Relaxed crystal structures

Ca2SiO4 (P21/c), relaxed in r2SCAN:
{"group": "P2_1/c", "cell": {"a": 5.503, "b": 6.735, "c": 10.379, "beta": 117.01}, "sites": [["Ca", "4e", 0.0173, 0.0025, 0.2986], ["Ca", "4e", 0.295, 0.6563, 0.5686], ["Si", "4e", 0.3495, 0.2184, 0.5817], ["O", "4e", 0.1499, 0.1675, 0.1374], ["O", "4e", 0.2752, 0.1708, 0.9268], ["O", "4e", 0.2755, 0.514, 0.0586], ["O", "4e", 0.3284, 0.75, 0.3068]]}

Cs2HgBr4 (P21/c), relaxed in r2SCAN:
{"group": "P2_1/c", "cell": {"a": 7.906, "b": 10.277, "c": 16.145, "beta": 117.73}, "sites": [["Cs", "4e", 0.0485, 0.0083, 0.3253], ["Cs", "4e", 0.3728, 0.1109, 0.1058], ["Hg", "4e", 0.3307, 0.7168, 0.075], ["Br", "4e", 0.1166, 0.6645, 0.4141], ["Br", "4e", 0.2316, 0.6933, 0.7008], ["Br", "4e", 0.3232, 0.1855, 0.8697], ["Br", "4e", 0.313, 0.0357, 0.58]]}
